Relaxed structures from a DFT study of these cases:
- tetraisopropoxohafnium adsorbed on a full inhibitor layer of bis(dimethylamino)dimethylsilane (bound by SiMe2(NMe2)2 → SiC4H12N* + C2H6N*; 1.3 per nm²) on bare W(110)
- the reaction Hf(OiPr)4 → C12H27HfO4* + H* (by C-H scission; Hf(OiPr)4 = tetraisopropoxohafnium) at a full inhibitor layer of bis(dimethylamino)dimethylsilane (bound by SiMe2(NMe2)2 → SiC4H12N* + C2H6N*; 1.3 per nm²) on bare W(110)
- the reaction [C2H6N]* + Hf(OiPr)4 → OiPr* + [C2H6N]Hf(OiPr)3 (Hf(OiPr)4 = tetraisopropoxohafnium) at a full inhibitor layer of bis(dimethylamino)dimethylsilane (bound by SiMe2(NMe2)2 → SiC4H12N* + C2H6N*; 1.3 per nm²) on bare W(110)
- the reaction Hf(OiPr)4 → Hf(OiPr)3* + OiPr* (Hf(OiPr)4 = tetraisopropoxohafnium) at a full inhibitor layer of bis(dimethylamino)dimethylsilane (bound by SiMe2(NMe2)2 → SiC4H12N* + C2H6N*; 1.3 per nm²) on bare W(110)
- tetraisopropoxohafnium adsorbed on a full inhibitor layer of bis(dimethylamino)dimethylsilane (bound by SiMe2(NMe2)2 → SiC4H12N* + C2H6N*; 1.3 per nm²), less one molecule per cell, on bare W(110)
- the reaction Hf(OiPr)4 → Hf(OiPr)3* + OiPr* (Hf(OiPr)4 = tetraisopropoxohafnium) at a full inhibitor layer of bis(dimethylamino)dimethylsilane (bound by SiMe2(NMe2)2 → SiC4H12N* + C2H6N*; 1.3 per nm²), less one molecule per cell, on bare W(110)

They can include metastable forms and reference structures, such as a clean host or a free molecule. Learned potentials proposed many of the starting structures, and made any amorphous part.

A slab (C12H36N4Si2W84), relaxed in r2SCAN+rVV10 with the first 42 atoms held:
138
Lattice="12.9382 0 0 -5.9863 11.47 0 0 0 25" pbc="T T F"
W 3.862 0.273 6
W 11.586 0.819 6
W 6.373 1.365 6
W 1.159 1.912 6
W 8.883 2.458 6
W 3.669 3.004 6
W -1.545 3.55 6
W 6.179 4.096 6
W 0.965 4.643 6
W 8.69 5.189 6
W 3.476 5.735 6
W -1.738 6.281 6
W 5.986 6.827 6
W 0.772 7.374 6
W 8.497 7.92 6
W 3.283 8.466 6
W -1.931 9.012 6
W 5.793 9.558 6
W 0.579 10.104 6
W -4.635 10.651 6
W 3.09 11.197 6
W 0 0 8.235
W 7.724 0.546 8.235
W 2.51 1.092 8.235
W 10.235 1.639 8.235
W 5.021 2.185 8.235
W -0.193 2.731 8.235
W 7.531 3.277 8.235
W 2.317 3.823 8.235
W 10.042 4.37 8.235
W 4.828 4.916 8.235
W -0.386 5.462 8.235
W 7.338 6.008 8.235
W 2.124 6.554 8.235
W -3.09 7.101 8.235
W 4.635 7.647 8.235
W -0.579 8.193 8.235
W 7.145 8.739 8.235
W 1.931 9.285 8.235
W -3.283 9.832 8.235
W 4.441 10.378 8.235
W -0.772 10.924 8.235
W 3.871 0.275 10.484
W 11.587 0.808 10.461
W 6.373 1.387 10.458
W 1.167 1.92 10.488
W 8.872 2.453 10.466
W 3.66 2.994 10.482
W -1.542 3.54 10.457
W 6.18 4.104 10.489
W 0.963 4.644 10.465
W 8.683 5.189 10.488
W 3.467 5.725 10.477
W -1.729 6.29 10.467
W 5.983 6.834 10.468
W 0.788 7.402 10.479
W 8.481 7.905 10.464
W 3.277 8.476 10.472
W -1.923 9.004 10.488
W 5.796 9.551 10.464
W 0.571 10.113 10.507
W -4.626 10.65 10.467
W 3.089 11.179 10.468
W 7.708 0.615 12.635
W 10.216 1.629 12.617
W -0.22 2.685 12.62
W 10.083 4.348 12.577
W 4.777 4.927 12.612
W -0.362 5.456 12.565
W 2.122 6.596 12.608
W 4.658 7.626 12.601
W 7.161 8.704 12.622
W -3.29 9.818 12.572
W 4.463 10.385 12.61
W 6.933 11.457 12.604
W 2.51 1.06 12.716
W 5.001 2.224 12.671
W 7.415 6.012 12.713
W -3.043 7.063 12.707
W -0.613 8.213 12.741
W -0.768 10.92 12.681
W 7.467 3.301 12.756
W 2.267 3.849 12.751
W 1.938 9.268 12.789
N 7.576 4.683 14.473
N -1.872 7.544 14.501
H 1.867 0.142 14.606
H 9.724 4.561 14.715
H -1.004 5.61 14.723
Si 3.37 2.378 14.822
H -2.875 9.372 14.943
H 4.16 10.501 14.917
H 0.403 2.395 14.968
N 2.086 3.701 15.015
H 5.518 4.733 14.977
N 2.247 9.558 15.044
Si 1.398 11.206 14.964
H -1.066 10.542 15.077
C 2.419 0.787 15.342
C 8.788 4.682 15.292
C -1.313 6.476 15.334
H 4.186 8.739 15.265
H 0.055 4.09 15.388
C 6.494 4.895 15.445
C -2.54 8.456 15.444
C 0.772 3.279 15.514
H 3.417 5.291 15.455
H 1.7 5.689 15.504
C 3.651 9.676 15.454
H 0.603 8.386 15.601
H 3.154 0.124 15.794
C 2.437 4.92 15.753
H 8.887 5.629 15.837
H 6.53 5.92 15.835
H 2.181 7.602 15.78
C -0.286 10.916 15.76
H -0.453 6.819 15.918
H -3.425 7.974 15.875
C 1.635 8.54 15.902
H 9.285 1.043 16.009
H 8.77 3.851 16.01
H -2.056 6.08 16.036
H 1.654 1.038 16.078
H 5.349 0.391 16.162
H 5.489 2.35 16.206
C 8.259 0.79 16.284
H 6.582 4.195 16.283
H -1.869 8.752 16.26
H 7.704 1.729 16.37
C 4.449 2.621 16.371
H 3.733 9.928 16.52
H 0.814 3.014 16.579
H -0.237 10.203 16.585
H 4.432 3.656 16.705
H 2.416 4.744 16.838
H 1.676 8.838 16.96
H 4.046 2 17.176
H 8.254 0.303 17.267

A slab (C12H36N4Si2W84), relaxed in r2SCAN+rVV10 with the first 42 atoms held:
138
Lattice="12.9382 0 0 -5.9863 11.47 0 0 0 25" pbc="T T F"
W 3.862 0.273 6
W 11.586 0.819 6
W 6.373 1.365 6
W 1.159 1.912 6
W 8.883 2.458 6
W 3.669 3.004 6
W -1.545 3.55 6
W 6.179 4.096 6
W 0.965 4.643 6
W 8.69 5.189 6
W 3.476 5.735 6
W -1.738 6.281 6
W 5.986 6.827 6
W 0.772 7.374 6
W 8.497 7.92 6
W 3.283 8.466 6
W -1.931 9.012 6
W 5.793 9.558 6
W 0.579 10.104 6
W -4.635 10.651 6
W 3.09 11.197 6
W 0 0 8.235
W 7.724 0.546 8.235
W 2.51 1.092 8.235
W 10.235 1.639 8.235
W 5.021 2.185 8.235
W -0.193 2.731 8.235
W 7.531 3.277 8.235
W 2.317 3.823 8.235
W 10.042 4.37 8.235
W 4.828 4.916 8.235
W -0.386 5.462 8.235
W 7.338 6.008 8.235
W 2.124 6.554 8.235
W -3.09 7.101 8.235
W 4.635 7.647 8.235
W -0.579 8.193 8.235
W 7.145 8.739 8.235
W 1.931 9.285 8.235
W -3.283 9.832 8.235
W 4.441 10.378 8.235
W -0.772 10.924 8.235
W 3.87 0.28 10.457
W 11.575 0.799 10.472
W 6.37 1.372 10.482
W 1.159 1.926 10.469
W 8.876 2.452 10.471
W 3.668 2.992 10.485
W -1.545 3.548 10.455
W 6.184 4.102 10.475
W 0.968 4.636 10.466
W 8.705 5.197 10.469
W 3.469 5.718 10.46
W -1.728 6.293 10.484
W 5.999 6.842 10.472
W 0.786 7.38 10.46
W 8.486 7.902 10.504
W 3.299 8.482 10.466
W -1.935 9.001 10.463
W 5.795 9.558 10.48
W 0.574 10.105 10.464
W -4.646 10.635 10.476
W 3.078 11.193 10.493
W 10.224 1.668 12.596
W -0.197 2.705 12.602
W 7.537 3.324 12.598
W 10.048 4.39 12.616
W 4.813 4.927 12.576
W -0.367 5.423 12.59
W 2.106 6.564 12.589
W 4.588 7.669 12.57
W -3.318 9.845 12.59
W -0.801 10.924 12.578
W -5.971 11.446 12.606
W 7.697 0.566 12.693
W 2.51 1.086 12.655
W 5.019 2.201 12.729
W 7.345 6.019 12.721
W -3.006 7.089 12.721
W -0.562 8.225 12.703
W 1.925 9.294 12.672
W 2.301 3.839 12.782
W 7.151 8.7 12.757
W 4.441 10.406 12.794
N 7.093 7.229 14.518
N -1.669 7.708 14.483
H 5.818 2.67 14.749
H -0.973 5.714 14.77
H 4.971 6.982 14.812
H 7.448 1.267 14.866
Si 3.209 2.137 14.871
H -2.579 9.598 14.911
Si 2.584 10.353 14.903
H 10.018 1.478 14.963
H -3.804 7.447 15
N 4.375 10.84 15.04
N 2.283 3.725 15.074
H 0.457 2.66 15.218
H 11.685 0.973 15.348
C -1.17 6.633 15.347
C 5.933 6.818 15.324
H 3.895 5.047 15.365
C -1.942 8.841 15.389
C 7.629 0.402 15.538
C 10.63 0.734 15.504
C 4.982 2.485 15.467
C 8.183 7.288 15.501
H 0.349 4.397 15.566
H 5.992 5.745 15.553
H 2.302 5.75 15.633
H 4.94 8.921 15.63
H 6.255 10.098 15.637
C 0.964 3.507 15.693
H -1.012 9.341 15.689
H 6.646 0.045 15.847
C 2.91 4.849 15.778
H -0.251 6.934 15.866
C 5.194 9.943 15.863
H 1.563 0.679 16.134
H 5.297 1.64 16.077
H 4.986 3.386 16.084
H -1.926 6.341 16.09
H 8.246 6.347 16.064
H 8.022 8.114 16.209
H 2.815 8.18 16.161
H 3.228 0.119 16.278
C 2.594 1.008 16.271
H 5.909 7.36 16.279
H -2.457 8.498 16.296
C 2.295 9.126 16.32
H 8.14 0.835 16.403
H 1.226 8.907 16.358
H 10.388 0.84 16.571
H 1.07 3.292 16.764
H 2.993 4.644 16.856
H 5.016 10.126 16.932
H 2.691 1.504 17.245
H 2.594 9.545 17.288

A slab (C24H64HfN4O4Si2W84), relaxed in r2SCAN+rVV10 with the first 42 atoms held:
183
Lattice="12.9382 0 0 -5.9863 11.47 0 0 0 30" pbc="T T F"
W 3.862 0.273 6
W 11.586 0.819 6
W 6.373 1.365 6
W 1.159 1.912 6
W 8.883 2.458 6
W 3.669 3.004 6
W -1.545 3.55 6
W 6.179 4.096 6
W 0.965 4.643 6
W 8.69 5.189 6
W 3.476 5.735 6
W -1.738 6.281 6
W 5.986 6.827 6
W 0.772 7.374 6
W 8.497 7.92 6
W 3.283 8.466 6
W -1.931 9.012 6
W 5.793 9.558 6
W 0.579 10.104 6
W -4.635 10.651 6
W 3.09 11.197 6
W 0 0 8.235
W 7.724 0.546 8.235
W 2.51 1.092 8.235
W 10.235 1.639 8.235
W 5.021 2.185 8.235
W -0.193 2.731 8.235
W 7.531 3.277 8.235
W 2.317 3.823 8.235
W 10.042 4.37 8.235
W 4.828 4.916 8.235
W -0.386 5.462 8.235
W 7.338 6.008 8.235
W 2.124 6.554 8.235
W -3.09 7.101 8.235
W 4.635 7.647 8.235
W -0.579 8.193 8.235
W 7.145 8.739 8.235
W 1.931 9.285 8.235
W -3.283 9.832 8.235
W 4.441 10.378 8.235
W -0.772 10.924 8.235
W 3.872 0.281 10.457
W 11.57 0.798 10.474
W 6.374 1.37 10.476
W 1.159 1.926 10.471
W 8.888 2.472 10.491
W 3.669 2.992 10.482
W -1.545 3.55 10.459
W 6.187 4.1 10.478
W 0.964 4.633 10.462
W 8.7 5.202 10.482
W 3.47 5.714 10.458
W -1.741 6.273 10.498
W 5.998 6.84 10.467
W 0.784 7.376 10.452
W 8.487 7.905 10.493
W 3.301 8.479 10.463
W -1.932 9.004 10.452
W 5.794 9.557 10.476
W 0.573 10.106 10.46
W -4.646 10.638 10.472
W 3.077 11.192 10.487
W 10.235 1.64 12.598
W -0.199 2.707 12.594
W 7.516 3.301 12.599
W 4.806 4.921 12.574
W -0.369 5.426 12.582
W 2.109 6.561 12.583
W 4.588 7.66 12.568
W -3.311 9.845 12.58
W -0.794 10.934 12.576
W -5.97 11.445 12.604
W 7.701 0.557 12.686
W 2.515 1.081 12.656
W 5.009 2.198 12.735
W 7.311 6.032 12.713
W -2.987 7.117 12.69
W -0.566 8.236 12.69
W 7.14 8.719 12.741
W 1.925 9.282 12.659
W 2.296 3.833 12.773
W 4.434 10.38 12.794
W 10.053 4.334 12.857
H 8.993 5.788 13.659
N 7.054 7.307 14.488
N -1.607 7.781 14.497
H 5.81 2.748 14.781
H -0.802 5.843 14.817
H 4.93 6.976 14.751
H 7.381 1.163 14.874
Si 3.216 2.121 14.873
H -2.57 9.655 14.887
Si 2.556 10.272 14.905
H 10.083 1.362 14.957
H -3.89 7.715 15.017
N 4.357 10.729 15.038
N 2.251 3.689 15.057
C 10.06 4.174 15.108
H 0.442 2.588 15.164
C 5.901 6.801 15.248
H -1.889 3.755 15.322
H 11.706 0.81 15.433
H 3.832 5.047 15.396
H 5.991 5.72 15.402
C -0.958 6.79 15.358
C -1.916 8.92 15.379
C 7.575 0.299 15.543
C 10.635 0.601 15.527
C 4.977 2.519 15.486
H 0.297 4.326 15.519
H 10.099 5.207 15.463
C 8.107 7.484 15.502
H 8.747 2.538 15.641
H 2.213 5.706 15.646
H 6.209 9.916 15.62
C 0.926 3.446 15.651
H 0.014 7.152 15.712
H 4.837 8.799 15.67
H -1.001 9.453 15.674
C 2.843 4.818 15.784
H 0.601 11.386 15.809
C 5.147 9.812 15.867
H 1.599 0.622 16.125
H 5.324 1.69 16.104
H 4.915 3.421 16.103
C 9.095 3.478 16.069
H 8.231 6.567 16.089
H 2.699 8.072 16.134
H -1.583 6.539 16.226
H 5.853 7.267 16.238
H 7.851 8.315 16.176
H 3.282 0.134 16.332
C 2.611 0.996 16.283
O 7.918 4.249 16.346
H -2.426 8.58 16.291
C 2.271 9.054 16.336
H 8.035 0.732 16.438
H 1.192 8.926 16.448
H 10.335 0.695 16.578
H 1.013 3.228 16.724
H 2.921 4.593 16.855
H 4.997 10.03 16.933
H 2.66 1.519 17.246
H 10.732 2.65 17.261
H 2.665 9.435 17.286
C 9.807 3.21 17.4
H 3.956 6.686 17.58
H 10.071 4.167 17.858
O 5.353 5.261 17.966
H 9.185 2.637 18.104
Hf 7.017 4.294 18.093
H 0.522 11.377 18.156
H 6.067 7.807 18.313
C 4.517 6.296 18.441
H -2.762 6.49 18.363
H 8.847 7.639 18.572
H 4.793 1.62 18.666
O 6.637 2.497 18.705
H 2.984 4.891 19.042
C 5.346 7.423 19.038
C -3.339 7.052 19.102
C 6.287 0.177 19.189
C 5.717 1.584 19.263
O 8.047 5.25 19.398
H 4.703 8.248 19.352
C 3.532 5.739 19.456
H -2.663 7.737 19.619
H -0.409 10.921 19.592
H 7.212 0.119 19.767
H 2.812 6.504 19.756
H 5.9 7.059 19.907
C 8.937 6.095 20.083
H -2.373 4.684 20.159
H 4.068 5.4 20.347
C 5.393 1.992 20.691
H 4.987 3.006 20.716
H 8.347 6.683 20.802
C 9.949 5.262 20.851
H 4.66 1.317 21.137
H 6.302 1.97 21.297
H -2.334 5.901 21.446
H 9.439 4.567 21.518

A slab (C24H64HfN4O4Si2W84), relaxed in r2SCAN+rVV10 with the first 42 atoms held:
183
Lattice="12.9382 0 0 -5.9863 11.47 0 0 0 30" pbc="T T F"
W 3.862 0.273 6
W 11.586 0.819 6
W 6.373 1.365 6
W 1.159 1.912 6
W 8.883 2.458 6
W 3.669 3.004 6
W -1.545 3.55 6
W 6.179 4.096 6
W 0.965 4.643 6
W 8.69 5.189 6
W 3.476 5.735 6
W -1.738 6.281 6
W 5.986 6.827 6
W 0.772 7.374 6
W 8.497 7.92 6
W 3.283 8.466 6
W -1.931 9.012 6
W 5.793 9.558 6
W 0.579 10.104 6
W -4.635 10.651 6
W 3.09 11.197 6
W 0 0 8.235
W 7.724 0.546 8.235
W 2.51 1.092 8.235
W 10.235 1.639 8.235
W 5.021 2.185 8.235
W -0.193 2.731 8.235
W 7.531 3.277 8.235
W 2.317 3.823 8.235
W 10.042 4.37 8.235
W 4.828 4.916 8.235
W -0.386 5.462 8.235
W 7.338 6.008 8.235
W 2.124 6.554 8.235
W -3.09 7.101 8.235
W 4.635 7.647 8.235
W -0.579 8.193 8.235
W 7.145 8.739 8.235
W 1.931 9.285 8.235
W -3.283 9.832 8.235
W 4.441 10.378 8.235
W -0.772 10.924 8.235
W 3.872 0.282 10.457
W 11.574 0.8 10.474
W 6.374 1.371 10.476
W 1.161 1.925 10.471
W 8.889 2.469 10.485
W 3.667 2.992 10.48
W -1.544 3.548 10.459
W 6.184 4.099 10.469
W 0.966 4.635 10.462
W 8.701 5.201 10.48
W 3.47 5.718 10.456
W -1.744 6.27 10.508
W 5.998 6.847 10.461
W 0.787 7.378 10.452
W 8.49 7.904 10.501
W 3.3 8.482 10.462
W -1.933 9 10.457
W 5.797 9.562 10.476
W 0.575 10.109 10.46
W -4.646 10.635 10.476
W 3.079 11.195 10.488
W 10.244 1.652 12.595
W -0.198 2.708 12.597
W 7.519 3.313 12.595
W 4.798 4.926 12.564
W -0.355 5.425 12.582
W 2.11 6.571 12.584
W 4.595 7.663 12.564
W -3.309 9.848 12.589
W -0.798 10.938 12.575
W -5.968 11.448 12.607
W 7.711 0.574 12.694
W 2.517 1.082 12.656
W 5.019 2.207 12.73
W 7.335 6.045 12.685
W -2.97 7.116 12.73
W -0.56 8.249 12.684
W 1.92 9.287 12.657
W 2.295 3.836 12.772
W 7.146 8.704 12.752
W 4.443 10.383 12.792
W 10.074 4.346 12.871
H 8.196 4.647 13.749
N 7.126 7.27 14.488
N -1.597 7.81 14.504
H 5.843 2.763 14.727
H 7.451 1.266 14.827
H -0.662 5.934 14.843
H 5.025 6.879 14.76
Si 3.241 2.143 14.861
H -2.662 9.632 14.888
Si 2.535 10.313 14.892
H 10.241 1.314 15.047
H -3.786 7.58 14.99
N 4.354 10.668 15.047
N 2.279 3.71 15.059
C 10.156 4.382 15.104
H 0.466 2.615 15.197
C 5.992 6.763 15.277
C 5.01 2.552 15.443
H -1.746 4.156 15.361
H 3.865 5.07 15.373
H 9.995 5.42 15.407
C -0.894 6.866 15.378
C -1.937 8.955 15.365
C 7.631 0.401 15.503
H 11.808 0.63 15.506
H 8.958 2.632 15.549
H 6.124 5.695 15.482
C 8.195 7.428 15.482
C 10.724 0.495 15.593
H 0.339 4.352 15.559
H 2.249 5.73 15.638
H 4.661 8.682 15.602
H -1.046 9.552 15.605
H 6.128 9.674 15.588
C 0.965 3.467 15.676
H 0.05 7.292 15.733
H 6.642 0.065 15.819
C 2.88 4.841 15.773
C 5.062 9.657 15.837
H 4.962 3.463 16.046
C 9.283 3.546 16.049
H 5.358 1.73 16.07
H 8.268 6.533 16.109
H 8.002 8.303 16.121
H 1.651 0.655 16.16
H -1.508 6.582 16.244
H 5.928 7.277 16.242
H 2.515 8.133 16.182
H 3.335 0.151 16.304
C 2.672 1.019 16.284
H -2.388 8.611 16.307
H 8.146 0.835 16.366
O 8.087 4.228 16.442
C 2.161 9.151 16.352
H 1.076 9.11 16.474
H 10.432 0.566 16.649
H 1.072 3.248 16.747
H 2.969 4.621 16.844
H 4.933 9.845 16.912
H 11.004 2.678 17.066
H 2.76 1.536 17.247
C 10.076 3.198 17.309
H 2.589 9.529 17.288
H 4.044 6.559 17.65
H 10.341 4.123 17.828
H 5.947 0.548 18.02
H 9.505 2.561 17.998
O 5.483 5.161 17.983
Hf 7.121 4.141 18.136
H -2.827 6.387 18.347
H 6.126 7.711 18.386
C 4.624 6.156 18.495
O 6.781 2.308 18.602
H 8.729 7.446 18.662
H 8.274 0.155 18.782
C 6.31 1.03 18.941
H 3.122 4.703 19.056
C -3.386 6.904 19.132
C 5.43 7.288 19.114
C 7.455 0.204 19.503
H 4.358 1.767 19.48
O 8.146 4.998 19.513
C 3.665 5.539 19.501
H 4.771 8.086 19.463
H -2.722 7.629 19.609
H 1.144 10.654 19.723
C 5.149 1.152 19.914
H 2.939 6.276 19.851
H 6.008 6.914 19.963
H -2.195 4.601 20.1
C 9.022 5.9 20.145
H 4.733 0.17 20.151
H 7.83 0.661 20.422
H 4.223 5.163 20.363
H 5.485 1.622 20.841
C 10.138 5.134 20.836
H 8.444 6.443 20.907
H -2.15 5.814 21.391
H 9.721 4.405 21.532

A slab (C12H36N4Si2W84), relaxed in r2SCAN+rVV10 with the first 42 atoms held:
138
Lattice="12.9382 0 0 -5.9863 11.47 0 0 0 25" pbc="T T F"
W 3.862 0.273 6
W 11.586 0.819 6
W 6.373 1.365 6
W 1.159 1.912 6
W 8.883 2.458 6
W 3.669 3.004 6
W -1.545 3.55 6
W 6.179 4.096 6
W 0.965 4.643 6
W 8.69 5.189 6
W 3.476 5.735 6
W -1.738 6.281 6
W 5.986 6.827 6
W 0.772 7.374 6
W 8.497 7.92 6
W 3.283 8.466 6
W -1.931 9.012 6
W 5.793 9.558 6
W 0.579 10.104 6
W -4.635 10.651 6
W 3.09 11.197 6
W 0 0 8.235
W 7.724 0.546 8.235
W 2.51 1.092 8.235
W 10.235 1.639 8.235
W 5.021 2.185 8.235
W -0.193 2.731 8.235
W 7.531 3.277 8.235
W 2.317 3.823 8.235
W 10.042 4.37 8.235
W 4.828 4.916 8.235
W -0.386 5.462 8.235
W 7.338 6.008 8.235
W 2.124 6.554 8.235
W -3.09 7.101 8.235
W 4.635 7.647 8.235
W -0.579 8.193 8.235
W 7.145 8.739 8.235
W 1.931 9.285 8.235
W -3.283 9.832 8.235
W 4.441 10.378 8.235
W -0.772 10.924 8.235
W 3.87 0.279 10.456
W 11.575 0.799 10.473
W 6.37 1.372 10.482
W 1.158 1.926 10.469
W 8.877 2.452 10.471
W 3.668 2.992 10.485
W -1.545 3.548 10.455
W 6.185 4.103 10.475
W 0.967 4.635 10.466
W 8.705 5.197 10.47
W 3.469 5.718 10.46
W -1.729 6.293 10.484
W 6 6.841 10.473
W 0.787 7.379 10.46
W 8.486 7.902 10.504
W 3.3 8.481 10.466
W -1.934 9.001 10.463
W 5.795 9.559 10.482
W 0.573 10.104 10.463
W -4.647 10.635 10.477
W 3.078 11.193 10.494
W 10.222 1.67 12.597
W -0.198 2.706 12.602
W 7.537 3.323 12.601
W 10.046 4.39 12.615
W 4.813 4.926 12.577
W -0.367 5.423 12.591
W 2.107 6.562 12.588
W 4.588 7.667 12.57
W -3.317 9.846 12.589
W -0.799 10.923 12.577
W -5.969 11.447 12.608
W 7.697 0.566 12.688
W 2.509 1.086 12.653
W 5.019 2.201 12.725
W 7.348 6.02 12.724
W -3.005 7.091 12.721
W -0.559 8.224 12.702
W 1.929 9.293 12.675
W 2.301 3.838 12.784
W 7.149 8.701 12.756
W 4.439 10.408 12.795
N 7.094 7.233 14.52
N -1.659 7.705 14.484
H 5.801 2.675 14.792
H -1.01 5.695 14.762
H 4.974 6.968 14.817
H 7.428 1.215 14.895
Si 3.199 2.134 14.871
H -2.508 9.621 14.908
Si 2.595 10.325 14.916
H 9.974 1.473 14.97
H -3.806 7.475 15.001
N 4.381 10.845 15.038
N 2.293 3.734 15.073
H 0.445 2.709 15.223
H 11.655 1.007 15.348
C -1.163 6.623 15.341
C 5.937 6.816 15.33
H 3.935 5.018 15.359
C -1.915 8.837 15.397
C 10.606 0.743 15.505
C 4.968 2.451 15.496
C 8.183 7.314 15.502
C 7.616 0.352 15.564
H 0.379 4.447 15.578
H 6.007 5.746 15.564
H 2.358 5.764 15.619
H 5.017 8.939 15.598
H 6.283 10.166 15.634
C 0.973 3.542 15.698
H -0.974 9.298 15.723
C 2.943 4.849 15.771
H -0.223 6.902 15.833
C 5.228 9.966 15.853
H 0.648 11.444 15.856
H 1.505 0.709 16.101
H 5.279 1.577 16.068
H -1.906 6.353 16.107
H 8.252 6.381 16.078
H 4.958 3.318 16.161
H 8.014 8.147 16.199
H 2.892 8.156 16.163
H 3.152 0.104 16.262
C 2.541 1.01 16.254
H 5.909 7.362 16.282
H -2.463 8.504 16.288
C 2.352 9.088 16.333
H 8.106 0.785 16.442
H 1.288 8.844 16.388
H 10.365 0.839 16.574
H 1.08 3.321 16.768
H 3.02 4.649 16.85
H 5.039 10.124 16.923
H 2.639 1.495 17.233
H 2.656 9.511 17.296

A slab (C13H37N3OSi2W84), relaxed in r2SCAN+rVV10 with the first 42 atoms held:
140
Lattice="12.9382 0 0 -5.9863 11.47 0 0 0 30" pbc="T T F"
W 3.862 0.273 6
W 11.586 0.819 6
W 6.373 1.365 6
W 1.159 1.912 6
W 8.883 2.458 6
W 3.669 3.004 6
W -1.545 3.55 6
W 6.179 4.096 6
W 0.965 4.643 6
W 8.69 5.189 6
W 3.476 5.735 6
W -1.738 6.281 6
W 5.986 6.827 6
W 0.772 7.374 6
W 8.497 7.92 6
W 3.283 8.466 6
W -1.931 9.012 6
W 5.793 9.558 6
W 0.579 10.104 6
W -4.635 10.651 6
W 3.09 11.197 6
W 0 0 8.235
W 7.724 0.546 8.235
W 2.51 1.092 8.235
W 10.235 1.639 8.235
W 5.021 2.185 8.235
W -0.193 2.731 8.235
W 7.531 3.277 8.235
W 2.317 3.823 8.235
W 10.042 4.37 8.235
W 4.828 4.916 8.235
W -0.386 5.462 8.235
W 7.338 6.008 8.235
W 2.124 6.554 8.235
W -3.09 7.101 8.235
W 4.635 7.647 8.235
W -0.579 8.193 8.235
W 7.145 8.739 8.235
W 1.931 9.285 8.235
W -3.283 9.832 8.235
W 4.441 10.378 8.235
W -0.772 10.924 8.235
W -1.54 3.551 10.448
W 3.871 0.265 10.454
W 11.573 0.801 10.471
W 6.378 1.377 10.498
W 1.154 1.931 10.463
W 8.876 2.451 10.479
W 3.671 2.988 10.482
W 6.185 4.102 10.488
W 0.976 4.645 10.473
W 8.698 5.21 10.498
W 3.469 5.717 10.475
W -1.731 6.281 10.457
W 5.985 6.837 10.457
W 0.781 7.383 10.465
W 8.487 7.908 10.483
W 3.297 8.478 10.47
W -1.946 8.986 10.478
W 5.79 9.558 10.469
W 0.576 10.118 10.465
W -4.637 10.651 10.463
W 3.075 11.192 10.489
W 0.012 0.001 12.603
W 2.497 1.087 12.648
W 10.235 1.637 12.587
W -0.198 2.715 12.59
W 10.106 4.398 12.585
W 4.796 4.923 12.587
W -0.364 5.475 12.595
W 2.118 6.572 12.616
W 4.643 7.639 12.601
W -0.543 8.196 12.603
W 7.14 8.726 12.614
W -3.314 9.86 12.608
W -0.785 10.918 12.589
W 7.719 0.58 12.728
W 5.001 2.205 12.693
W 7.495 3.309 12.699
W 7.387 6.017 12.706
W 1.943 9.283 12.67
W 2.293 3.84 12.8
W 4.455 10.382 12.791
W -3.061 7.141 12.898
N 7.7 4.656 14.449
H 9.898 4.727 14.61
H 7.581 1.355 14.822
O -2.913 7.368 14.786
Si 2.924 2.024 14.949
Si 2.574 10.346 14.897
H 5.511 2.357 15.002
H 5.681 4.66 15.041
H 0.201 2.828 15.083
N 2.142 3.707 15.073
H -3.444 9.338 15.066
N 4.413 10.553 15.054
H 10.401 1.201 15.186
C 8.959 4.557 15.195
H 0.246 4.585 15.381
H 4.741 8.483 15.386
H 11.959 0.425 15.483
C 7.794 0.505 15.515
C 6.669 4.718 15.496
H 3.844 4.877 15.519
C 0.759 3.637 15.576
H -1.082 9.065 15.621
H 6.166 9.514 15.572
C 10.882 0.333 15.651
C 4.665 2.128 15.677
H 9.042 3.58 15.683
H 2.301 5.705 15.706
C -3.133 8.453 15.669
C 5.09 9.447 15.759
C 2.82 4.751 15.856
H 9.04 5.355 15.941
H 6.836 0.245 15.966
H 7.789 7.825 16.036
H 1.016 0.842 16.138
H 4.866 1.136 16.087
H 6.747 5.66 16.052
H 6.775 3.885 16.202
H 2.534 8.18 16.179
H 2.56 0.019 16.319
H 8.436 0.948 16.282
C 2.08 1 16.31
H 1.025 9.071 16.336
C 2.11 9.175 16.312
C -1.83 8.781 16.368
H 4.725 2.857 16.49
C 8.669 8.118 16.614
H 10.682 0.352 16.733
H 0.749 3.434 16.656
H 4.901 9.505 16.839
H 2.809 4.502 16.926
H -1.465 7.911 16.919
H -1.96 9.613 17.066
H -4.524 8.986 17.227
H 2.222 1.461 17.295
H 8.948 7.294 17.276
H 2.438 9.581 17.276

A molecule (C11H27HfNO3), relaxed in r2SCAN+rVV10:
43
C11H27HfNO3
C 1.936 2.038 -2.421
N 1.93 0.989 -1.424
C 3.187 0.272 -1.382
H 2.73 2.774 -2.227
H 2.106 1.638 -3.433
H 0.983 2.571 -2.426
H 3.411 -0.217 -2.343
H 3.166 -0.503 -0.611
H 4.028 0.943 -1.152
Hf 0.357 0.471 -0.252
C -3.204 1.783 0.051
C -1.999 2.706 0.129
C -1.87 3.366 1.491
O -0.826 1.984 -0.161
H -3.255 1.302 -0.926
H -4.131 2.334 0.219
H -3.124 1.002 0.813
H -2.101 3.488 -0.637
H -0.987 4.005 1.523
H -1.77 2.602 2.266
H -2.748 3.974 1.714
C 0.078 -0.045 3.623
C 1.076 -0.729 2.702
C 0.778 -2.211 2.537
O 1.07 -0.101 1.444
H -0.934 -0.161 3.225
H 0.299 1.02 3.698
H 0.106 -0.478 4.624
H 2.084 -0.613 3.124
H -0.219 -2.344 2.108
H 1.503 -2.673 1.866
H 0.815 -2.728 3.498
C -0.995 -3.369 -1.101
C -0.762 -2.104 -1.91
C 0.439 -2.231 -2.834
O -0.586 -1.016 -1.036
H -1.844 -3.239 -0.429
H -0.112 -3.594 -0.499
H -1.196 -4.22 -1.755
H -1.657 -1.903 -2.517
H 0.6 -1.301 -3.383
H 0.3 -3.042 -3.551
H 1.338 -2.439 -2.246
